Relaxed point defects in ZrNi4Sn (F-43m)

Each is one defect in a periodic cell, named by the atoms that it adds and removes. Nearby atoms may have rearranged, and its site needn't be the most stable one. Unless it was free, the lattice is the bulk crystal's, which may come from another functional.

One Zr vacancy (Ni32Sn8Zr7, net moment 1.9 μB), relaxed in r2SCAN:
47
Lattice="6.8697 0 -6.8697 -6.8697 -6.8697 0 0 6.8697 -6.8697" pbc="T T T"
Zr 3.435 3.435 -13.565
Sn 1.379 1.379 -12.36
Sn 5.491 5.491 -12.36
Ni 0.895 -0.895 -11.092
Ni -0.895 0.895 -11.092
Ni 4.279 2.59 -11.149
Ni 2.59 4.279 -11.149
Zr 3.435 0.174 -10.305
Zr 0.174 3.435 -10.305
Zr 6.695 3.435 -10.305
Zr 3.435 6.695 -10.305
Ni 2.59 2.59 -9.46
Ni 4.279 4.279 -9.46
Ni -0.864 -0.864 -9.434
Ni 0.864 0.864 -9.434
Sn 1.763 -1.763 -8.633
Sn -1.763 1.763 -8.633
Sn 5.491 1.379 -8.249
Sn 1.379 5.491 -8.249
Ni 0.895 -4.223 -7.765
Ni 4.223 -0.895 -7.765
Ni -4.223 0.895 -7.765
Ni -0.895 4.223 -7.765
Ni -0.864 -2.565 -7.734
Ni -2.565 -0.864 -7.734
Ni 2.565 0.864 -7.734
Ni 0.864 2.565 -7.734
Zr 3.435 3.435 -7.044
Zr 0 0 -6.87
Ni -0.895 -4.223 -5.975
Ni 0.864 -2.565 -6.006
Ni -4.223 -0.895 -5.975
Ni 2.565 -0.864 -6.006
Ni -2.565 0.864 -6.006
Ni 4.223 0.895 -5.975
Ni -0.864 2.565 -6.006
Ni 0.895 4.223 -5.975
Sn -1.763 -1.763 -5.107
Sn 1.763 1.763 -5.107
Ni -2.583 -4.287 -4.287
Ni -4.287 -2.583 -4.287
Ni 0.864 -0.864 -4.305
Ni -0.864 0.864 -4.305
Ni -4.287 -4.287 -2.583
Ni -2.583 -2.583 -2.583
Ni -0.895 -0.895 -2.647
Ni 0.895 0.895 -2.647

One Ni vacancy (Ni31Sn8Zr8, net moment 5.7 μB), relaxed in r2SCAN:
47
Lattice="6.8697 0 -6.8697 -6.8697 -6.8697 0 0 6.8697 -6.8697" pbc="T T T"
Zr 0.001 0.001 -13.738
Zr 3.441 3.441 -13.727
Sn 1.718 1.718 -12.022
Sn 5.145 5.145 -12.006
Ni 0.863 -0.861 -11.156
Ni -0.861 0.863 -11.156
Ni 4.312 2.604 -11.136
Ni 2.604 4.312 -11.136
Zr 3.441 0.012 -10.299
Zr 0.012 3.441 -10.299
Ni -0.922 -0.922 -9.497
Ni 0.848 0.848 -9.433
Ni 2.604 2.604 -9.428
Sn 1.733 -1.716 -8.585
Sn -1.716 1.733 -8.585
Sn 5.145 1.734 -8.594
Sn 1.734 5.145 -8.594
Ni -0.922 -2.628 -7.792
Ni -2.628 -0.922 -7.792
Ni 0.863 -4.286 -7.73
Ni 4.307 -0.851 -7.721
Ni -4.286 0.863 -7.73
Ni 2.579 0.862 -7.732
Ni 0.862 2.579 -7.732
Ni -0.851 4.307 -7.721
Zr -0.014 -0.014 -6.884
Zr -3.438 -3.438 -6.844
Ni -0.861 -4.286 -6.006
Ni 0.848 -2.563 -6.022
Ni -4.286 -0.861 -6.006
Ni 2.579 -0.862 -6.007
Ni -2.563 0.848 -6.022
Ni 4.301 0.863 -6.007
Ni -0.862 2.579 -6.007
Ni 0.863 4.301 -6.007
Sn 1.698 1.698 -5.172
Sn -1.716 -1.716 -5.137
Ni -2.58 -4.295 -4.295
Ni -4.295 -2.58 -4.295
Ni 0.862 -0.862 -4.291
Ni -0.862 0.862 -4.291
Zr -3.438 -6.844 -3.438
Zr -6.844 -3.438 -3.438
Ni -4.295 -4.295 -2.58
Ni -2.57 -2.57 -2.57
Ni -0.851 -0.851 -2.563
Ni 0.863 0.863 -2.568

One Sn vacancy (Ni32Sn7Zr8, net moment 3.1 μB), relaxed in r2SCAN:
47
Lattice="6.8697 0 -6.8697 -6.8697 -6.8697 0 0 6.8697 -6.8697" pbc="T T T"
Zr 0.268 0.268 -13.472
Zr 3.167 3.167 -13.472
Sn 5.152 5.152 -12.207
Ni 0.832 -0.88 -11.137
Ni -0.88 0.832 -11.137
Ni 4.315 2.603 -11.137
Ni 2.603 4.315 -11.137
Zr 3.167 0.268 -10.572
Zr 0.268 3.167 -10.572
Zr -0.029 -3.405 -10.275
Zr -3.405 -0.029 -10.275
Ni -0.864 -0.864 -9.441
Ni 0.832 0.832 -9.425
Ni 2.603 2.603 -9.425
Ni 4.299 4.299 -9.441
Sn 1.903 -1.717 -8.587
Sn 5.152 1.532 -8.587
Sn -1.717 1.903 -8.587
Sn 1.532 5.152 -8.587
Ni 0.832 -4.267 -7.75
Ni -0.864 -2.571 -7.733
Ni -2.571 -0.864 -7.733
Ni 4.299 -0.864 -7.733
Ni -4.267 0.832 -7.75
Ni 2.571 0.864 -7.732
Ni 0.864 2.571 -7.732
Ni -0.864 4.299 -7.733
Zr -3.405 -3.405 -6.899
Zr -0.029 -0.029 -6.899
Ni -0.88 -4.267 -6.038
Ni 0.832 -2.555 -6.038
Ni -4.267 -0.88 -6.038
Ni 2.571 -0.862 -6.005
Ni -2.555 0.832 -6.038
Ni 4.297 0.864 -6.005
Ni -0.862 2.571 -6.005
Ni 0.864 4.297 -6.005
Sn 1.717 1.717 -5.152
Sn -1.717 -1.717 -4.967
Ni -2.573 -4.299 -4.299
Ni -4.299 -2.573 -4.299
Ni 0.864 -0.862 -4.299
Ni -0.862 0.864 -4.299
Ni -4.299 -4.299 -2.573
Ni -2.571 -2.571 -2.571
Ni -0.864 -0.864 -2.571
Ni 0.864 0.864 -2.573
